Relaxed structures from a DFT study of an O vacancy in a stack of amorphous SiO2 between TaN(001) electrodes with 4.0 more O per nm²

They can include metastable forms and reference structures, such as a clean host or a free molecule. Learned potentials proposed many of the starting structures, and made any amorphous part.

A periodic cell (N65O103Si47Ta65), relaxed in HSE06:
280
Lattice="11.2093 0 0 0 11.2093 0 0.1542 0.5646 28.8184" pbc="T T T"
Ta 3.772 3.688 0.038
Ta 5.617 6.336 0.001
Ta 0.257 9.684 0.015
N 8.557 2.326 0.096
Ta 10.702 2.901 0.12
N 5.985 4.144 0.12
Ta 1.221 5.466 0.062
N 7.67 6.793 0.145
Ta 9.859 7.256 0.097
N 0.856 7.599 0.11
N 6.861 11.106 0.098
N 11.176 0.71 0.162
N 1.667 3.233 0.15
N 10.242 5.04 0.214
N 3.343 5.936 0.157
Ta 7.187 8.914 0.175
Ta 9.08 0.178 0.295
Ta 2.202 1.024 0.276
N 8.126 4.687 1.659
Ta 5.138 8.57 2.067
Ta 2.538 10.27 2.136
Ta 4.123 1.658 2.196
N 6.375 1.992 2.174
N 3.986 3.874 2.15
N 1.073 5.27 2.184
N 5.483 6.342 2.185
N 2.999 8.091 2.247
Ta 9.528 9.451 2.175
N 8.798 0.422 2.321
Ta 11.012 0.592 2.342
Ta 8.51 2.628 2.332
N 10.773 2.835 2.264
Ta 1.85 3.223 2.299
Ta 6.158 4.209 2.344
Ta 3.2 5.927 2.29
N 9.885 7.228 2.272
Ta 0.945 7.472 2.319
N 7.388 8.793 2.283
N 0.491 9.699 2.326
N 4.626 10.728 2.33
Ta 6.739 10.887 2.299
N 1.942 1.108 2.431
Ta 10.121 4.974 2.369
Ta 7.713 6.632 2.376
Ta 6.453 2.186 4.348
Ta 10.575 2.954 4.349
Ta 3.751 3.64 4.307
Ta 1.294 5.561 4.316
Ta 5.67 6.312 4.332
N 5.015 8.396 4.302
Ta 9.112 0.193 4.447
N 4.384 1.519 4.378
Ta 9.762 7.02 4.391
N 9.368 9.218 4.418
N 2.515 10.215 4.391
N 6.889 11.198 4.409
N 0.023 0.89 4.462
N 1.546 3.381 4.506
Ta 8.128 4.625 4.479
N 3.508 5.835 4.481
N 0.653 7.703 4.453
Ta 7.153 8.964 4.486
Ta 2.193 1.256 4.646
N 8.556 2.381 4.555
N 5.9 4.223 4.596
Ta 2.884 7.978 4.607
Ta 0.28 9.878 4.576
Ta 4.726 10.556 4.569
N 10.347 5.018 4.691
N 7.687 6.807 4.652
N 6.266 1.909 6.523
Ta 5.266 8.625 6.548
N 8.86 0.4 6.572
Ta 11.088 0.55 6.593
Ta 4.069 1.62 6.566
N 3.831 3.823 6.587
N 8.174 4.585 6.642
Ta 3.262 6.011 6.643
Ta 0.986 7.528 6.601
Ta 2.413 10.17 6.609
Ta 6.715 10.944 6.554
Ta 1.798 3.182 6.668
N 1.245 5.365 6.711
N 5.542 6.364 6.717
N 9.949 7.169 6.667
N 3.123 8.157 6.735
N 7.427 8.783 6.665
Ta 9.434 9.466 6.662
N 1.954 1.039 6.806
Ta 8.404 2.492 6.782
N 10.723 2.794 6.756
Ta 5.948 4.135 6.83
N 0.361 9.589 6.777
N 4.537 10.701 6.758
Ta 7.782 6.65 6.894
Ta 10.39 4.959 6.953
N 4.254 1.629 8.725
Ta 6.479 2.194 8.663
N 5.13 8.516 8.72
N 6.767 11.126 8.689
N 11.136 0.689 8.778
Ta 8.249 4.649 8.819
N 3.383 5.896 8.774
Ta 9.802 7.129 8.804
N 0.849 7.551 8.77
Ta 2.913 8.073 8.845
N 9.398 9.224 8.849
N 2.455 10.214 8.769
Ta 9.003 11.348 8.768
Ta 2.165 1.212 8.949
N 8.636 2.438 8.903
N 1.747 3.288 8.873
Ta 4.029 3.834 8.895
Ta 7.242 8.932 8.885
Ta 0.274 9.814 8.94
Ta 4.709 10.605 8.896
Ta 10.717 2.944 9.013
Ta 5.593 6.348 8.987
N 6.161 4.304 9.075
Ta 1.137 5.339 9.078
N 7.679 6.801 9.12
N 10.257 5.069 9.275
O 8.671 11.325 10.627
O 3.128 8.298 10.712
O 4.177 3.713 10.822
O 7.002 9.027 10.765
O 0.168 9.51 10.83
O 4.511 10.824 10.794
O 2.365 1.035 10.85
O 10.968 2.421 10.936
O 5.177 6.67 10.853
O 1.467 5.445 11.016
O 9.478 7.672 11.436
O 6.715 3.168 11.735
O 9.116 3.855 11.693
Si 4.166 7.593 11.733
Si 3.575 0.51 11.812
Si 5.1 3.179 12.02
Si 10.451 8.933 12.006
Si 10.034 2.61 12.218
O 7.549 5.728 12.166
Si 8.515 11.202 12.206
Si 6.568 9.184 12.31
O 4.545 1.7 12.358
Si 7.773 4.157 12.538
Si 1.996 5.631 12.535
O 5.027 8.722 12.548
Si 8.452 6.991 12.599
O 8.99 1.436 12.7
O 3.182 6.747 12.683
O 9.559 10.07 12.691
O 7.034 10.703 12.705
O 7.476 8.136 13.152
O 0.094 8.318 13.212
O 5.202 4.193 13.272
O 2.684 4.381 13.293
O 0.776 5.894 13.552
O 10.578 2.998 13.711
O 9.449 6.521 13.764
Si 2.704 10.981 13.939
O 8.164 3.922 14.108
Si 10.968 6.987 14.075
Si 3.968 4.503 14.263
O 1.215 0.416 14.419
O 2.225 9.53 14.649
Si 9.447 3.196 14.876
O 3.845 0.323 14.987
O 4.457 5.779 15.139
O 3.778 3.274 15.275
O 8.804 1.88 15.59
Si 1.142 10.422 15.568
O 11.021 7.238 15.655
O 6.223 2.306 15.803
O 10.919 9.791 16
O 10.199 3.974 16.098
Si 4.842 2.874 16.412
Si 7.504 1.617 16.502
Si 10.367 8.356 16.629
Si 3.606 11.473 16.606
Si 4.895 5.775 16.717
O 7.166 11.249 16.65
O 8.753 8.062 16.787
O 2.05 10.993 16.837
O 6.189 6.764 16.931
O 4.067 1.709 17.226
O 5.261 4.248 17.178
O 4.641 10.432 17.282
Si 10.907 3.692 17.536
O 3.492 6.084 17.485
O 1.121 4.523 17.633
Si 7.358 7.706 17.625
O 11.037 2.065 17.795
Si 6.176 10.579 17.764
O 7.681 2.226 18.015
O 11.125 8.271 18.031
O 6.69 9.099 18.028
Si 2.341 5.362 18.376
O 9.923 4.194 18.726
O 1.999 1.956 19.027
O 7.759 7.011 19.013
Si 0.507 1.397 19.123
O 6.283 11.525 19.082
O 1.694 6.6 19.183
O 3.115 4.314 19.347
Si 7.268 1.568 19.439
Si 0.374 7.501 19.364
O 0.58 11.018 19.449
O 10.387 6.513 19.72
Si 2.824 2.88 20.033
Si 9.877 5.045 20.091
O 8.601 1.018 20.177
O 4.101 1.953 20.326
O 11.026 2.021 20.453
O 6.504 2.59 20.472
O 0.598 8.609 20.496
Si 7.93 6.81 20.602
O 8.382 5.256 20.711
Si 0.526 10.171 20.853
O 10.841 4.479 21.238
O 7.787 10.027 21.156
Si 5.282 2.017 21.409
O 1.942 3.175 21.37
O 6.667 7.534 21.424
Si 8.846 11.225 21.421
Si 0.336 3.076 21.547
O 8.986 7.751 21.477
O 10.338 10.617 21.55
O 1.769 10.374 21.899
Si 7.736 8.665 22.01
O 6.027 0.795 22.181
O 4.426 2.586 22.69
O 8.51 0.733 22.85
O 11.1 2.609 23.013
Si 7.037 1.004 23.448
Si 2.351 10.209 23.416
O 7.706 9.178 23.531
O 3.634 11.229 23.578
Si 3.722 1.644 23.837
O 2.868 8.748 23.935
O 2.164 1.886 23.997
O 6.968 2.472 24.147
Si 0.704 2.376 24.377
O 1.08 10.451 24.375
O 6.524 11.238 24.608
O 8.724 7.532 24.946
Si 8.464 9.118 24.963
O 9.738 10.111 25.041
O 1.087 3.788 25.053
O 5.687 4.548 25.097
O 3.924 6.594 25.061
O 5.147 8.981 25.107
O 4.547 2.085 25.163
O 10.53 5.66 25.246
Si 3.731 8.206 25.204
O 11.083 1.299 25.275
Si 5.928 2.954 25.31
Si 11.143 10.871 25.405
Si 5.982 10.209 25.71
Si 4.791 5.573 25.98
Si 9.429 6.561 25.986
Si 0.351 4.746 26.084
O 7.431 9.527 26.216
O 8.429 5.54 26.749
O 3.122 8.511 26.707
O 6.527 2.679 26.81
O 5.181 10.991 26.847
O 5.664 6.558 26.942
O 0.332 10.487 26.913
O 3.954 4.575 26.96
O 1.264 5.731 26.981
O 10.09 7.593 27.038
O 10.799 3.682 27.056
Ta 8.247 4.91 28.532
Ta 3.207 8.69 28.613
N 5.327 8.923 28.611
Ta 6.488 2.573 28.728
N 2.673 10.705 28.732
N 4.431 2.069 28.791
N 9.455 9.889 28.762
Ta 4.891 11.02 28.791

A periodic cell (N65O104Si47Ta65), relaxed in HSE06:
281
Lattice="11.2093 0 0 0 11.2093 0 0.1542 0.5646 28.8184" pbc="T T T"
Ta 3.781 3.693 0.014
Ta 1.241 5.489 0.034
Ta 0.284 9.692 0.003
N 11.189 0.722 0.13
N 8.589 2.344 0.072
Ta 10.731 2.925 0.095
N 1.682 3.246 0.116
N 5.982 4.161 0.094
N 3.366 5.952 0.134
N 7.688 6.794 0.115
Ta 9.88 7.246 0.079
N 0.877 7.613 0.085
Ta 7.206 8.923 0.133
N 6.884 11.114 0.06
N 10.262 5.046 0.193
Ta 9.095 0.181 0.267
Ta 2.209 1.032 0.251
N 8.149 4.691 1.632
Ta 5.162 8.581 2.039
N 6.395 2.003 2.139
N 4.006 3.886 2.124
Ta 9.546 9.465 2.148
Ta 2.555 10.283 2.112
Ta 4.136 1.67 2.169
N 10.796 2.847 2.241
N 1.094 5.284 2.156
N 5.504 6.356 2.159
N 3.019 8.107 2.223
N 7.41 8.802 2.249
N 8.82 0.433 2.292
Ta 11.03 0.604 2.315
Ta 8.533 2.639 2.304
Ta 1.871 3.241 2.269
Ta 6.175 4.222 2.316
Ta 10.141 4.985 2.345
Ta 3.222 5.941 2.266
Ta 7.737 6.642 2.346
N 9.905 7.239 2.251
Ta 0.963 7.483 2.294
N 0.508 9.712 2.306
N 4.647 10.742 2.294
Ta 6.763 10.896 2.266
N 1.954 1.124 2.4
N 4.413 1.533 4.343
Ta 6.483 2.204 4.308
Ta 10.597 2.966 4.323
Ta 3.775 3.655 4.28
Ta 1.317 5.576 4.29
Ta 5.692 6.324 4.305
N 5.036 8.407 4.271
Ta 9.134 0.207 4.419
N 0.048 0.903 4.432
Ta 9.785 7.031 4.364
N 0.673 7.714 4.43
N 9.392 9.23 4.388
N 2.542 10.235 4.362
N 6.912 11.213 4.369
N 8.582 2.395 4.528
N 1.57 3.397 4.475
Ta 8.148 4.637 4.452
N 3.529 5.849 4.455
Ta 7.18 8.974 4.456
Ta 0.304 9.89 4.549
Ta 4.757 10.568 4.525
Ta 2.22 1.278 4.603
N 5.923 4.236 4.57
N 7.708 6.818 4.624
Ta 2.906 7.995 4.576
N 10.371 5.03 4.667
N 8.888 0.411 6.545
Ta 4.096 1.652 6.523
N 6.296 1.924 6.485
Ta 5.298 8.635 6.511
Ta 6.745 10.958 6.511
Ta 11.115 0.567 6.563
Ta 1.818 3.201 6.639
N 3.858 3.843 6.567
N 8.209 4.598 6.618
Ta 3.286 6.021 6.616
N 9.975 7.183 6.641
Ta 1.01 7.547 6.576
N 7.454 8.8 6.643
Ta 9.459 9.482 6.627
Ta 2.424 10.157 6.575
N 1.988 1.042 6.735
N 10.753 2.811 6.734
N 1.27 5.386 6.685
N 5.568 6.375 6.683
N 3.157 8.16 6.707
N 4.556 10.718 6.686
Ta 8.435 2.504 6.755
Ta 5.984 4.149 6.804
N 0.375 9.604 6.756
Ta 10.419 4.974 6.933
Ta 7.807 6.665 6.868
Ta 6.51 2.206 8.627
N 6.812 11.133 8.641
N 4.293 1.651 8.663
N 3.411 5.905 8.747
N 0.876 7.567 8.749
N 5.16 8.526 8.687
N 2.489 10.231 8.726
Ta 9.033 11.365 8.736
N 11.171 0.707 8.75
N 1.772 3.319 8.848
Ta 8.265 4.672 8.792
Ta 9.836 7.143 8.776
Ta 2.934 8.086 8.819
N 9.428 9.242 8.812
Ta 4.766 10.61 8.797
Ta 2.192 1.257 8.864
N 8.664 2.457 8.879
Ta 4.067 3.847 8.88
Ta 7.274 8.929 8.865
Ta 0.312 9.828 8.923
Ta 10.74 2.956 9.003
Ta 5.62 6.372 8.955
N 6.185 4.316 9.054
Ta 1.161 5.352 9.064
N 7.714 6.813 9.101
N 10.275 5.081 9.256
O 8.687 11.346 10.592
O 3.162 8.299 10.679
O 7.038 9.034 10.74
O 4.615 10.871 10.688
O 2.44 1.126 10.752
O 4.207 3.709 10.808
O 5.206 6.672 10.821
O 0.183 9.527 10.807
O 10.966 2.447 10.937
O 1.469 5.469 11.013
O 9.502 7.696 11.43
Si 3.647 0.54 11.653
O 9.133 3.898 11.72
Si 4.196 7.595 11.704
O 6.719 3.203 11.762
Si 5.103 3.178 12.031
Si 10.466 8.967 11.993
Si 10.034 2.635 12.225
O 7.55 5.756 12.191
Si 8.517 11.229 12.17
Si 6.593 9.198 12.284
O 4.555 1.689 12.35
Si 2.003 5.657 12.532
O 5.065 8.713 12.516
Si 7.782 4.185 12.559
Si 8.475 7.016 12.593
O 8.967 1.468 12.669
O 3.217 6.745 12.658
O 9.572 10.112 12.661
O 7.039 10.725 12.666
O 2.955 10.801 12.763
O 7.513 8.176 13.143
O 0.102 8.381 13.22
O 5.158 4.165 13.306
O 2.646 4.383 13.296
O 0.813 5.974 13.571
O 10.554 2.977 13.742
O 9.477 6.539 13.747
O 8.151 3.927 14.131
Si 10.977 7.049 14.082
Si 3.916 4.466 14.288
Si 2.518 10.807 14.285
O 1.071 0.316 14.702
Si 9.407 3.16 14.901
O 2.048 9.423 15.076
O 4.38 5.744 15.18
O 3.699 11.453 15.193
O 3.718 3.232 15.299
O 8.729 1.84 15.588
O 10.966 7.297 15.661
O 6.152 2.267 15.833
Si 0.982 10.4 15.917
O 10.143 3.913 16.152
O 10.739 9.808 16.296
Si 4.779 2.846 16.447
Si 7.438 1.573 16.517
Si 10.283 8.28 16.746
O 7.066 11.21 16.686
Si 4.812 5.74 16.758
Si 3.505 11.467 16.816
O 8.685 7.95 16.902
O 6.099 6.729 16.995
O 1.942 11.032 17.118
O 5.202 4.219 17.205
O 4.015 1.723 17.327
O 3.409 6.035 17.535
O 4.548 10.422 17.466
Si 10.838 3.638 17.597
O 1.051 4.469 17.707
Si 7.269 7.644 17.713
O 10.983 2.012 17.846
Si 6.117 10.546 17.84
O 7.645 2.183 18.027
O 11.126 8.091 18.085
O 6.627 9.059 18.076
Si 2.288 5.287 18.444
O 9.85 4.139 18.79
O 1.958 1.87 19.081
O 7.646 6.949 19.106
O 6.272 11.491 19.148
Si 0.46 1.326 19.16
O 1.66 6.483 19.327
O 3.095 4.222 19.367
Si 7.252 1.543 19.464
Si 0.342 7.396 19.463
O 0.496 10.944 19.473
O 10.328 6.443 19.821
Si 2.794 2.801 20.069
O 8.586 0.991 20.198
Si 9.808 4.976 20.167
O 4.073 1.874 20.361
O 10.995 1.951 20.495
O 6.479 2.574 20.482
O 0.56 8.544 20.555
Si 7.863 6.761 20.691
O 8.319 5.205 20.798
Si 0.486 10.113 20.884
O 7.758 9.999 21.178
O 10.779 4.395 21.3
Si 5.266 1.993 21.426
O 1.911 3.119 21.401
Si 8.826 11.192 21.44
O 6.616 7.51 21.518
O 8.934 7.713 21.533
Si 0.307 3.005 21.585
O 10.305 10.559 21.593
O 1.754 10.353 21.889
Si 7.699 8.651 22.057
O 6.02 0.787 22.21
O 4.412 2.591 22.695
O 8.509 0.723 22.859
O 11.097 2.518 23.049
Si 2.34 10.213 23.407
Si 7.045 1.012 23.461
O 7.687 9.204 23.564
O 3.622 11.235 23.557
Si 3.726 1.644 23.851
O 2.858 8.758 23.934
O 2.179 1.879 24.084
O 6.985 2.492 24.13
O 1.057 10.468 24.348
Si 0.707 2.363 24.417
O 6.552 11.263 24.641
O 8.708 7.546 24.95
O 1.074 3.812 25.018
O 3.935 6.608 25.038
Si 8.456 9.132 24.99
O 5.697 4.561 25.075
O 5.149 9.003 25.086
O 9.728 10.124 25.072
O 4.577 2.083 25.159
O 10.538 5.688 25.217
Si 3.737 8.218 25.191
O 11.091 1.301 25.339
Si 5.946 2.969 25.295
Si 11.147 10.869 25.415
Si 5.979 10.222 25.714
Si 4.803 5.587 25.959
Si 9.434 6.57 25.97
Si 0.359 4.775 26.058
O 7.419 9.533 26.25
O 8.441 5.538 26.724
O 3.134 8.521 26.694
O 6.553 2.697 26.79
O 5.161 11.01 26.83
O 3.964 4.59 26.936
O 5.678 6.575 26.916
O 0.371 10.457 26.902
O 10.81 3.71 27.032
O 1.279 5.754 26.952
O 10.104 7.598 27.019
Ta 8.222 4.92 28.505
Ta 3.222 8.701 28.6
N 5.341 8.94 28.585
Ta 6.529 2.586 28.706
N 9.484 9.889 28.741
N 2.693 10.72 28.71
N 4.449 2.09 28.772
Ta 5.785 6.921 28.794
Ta 4.905 11.036 28.774
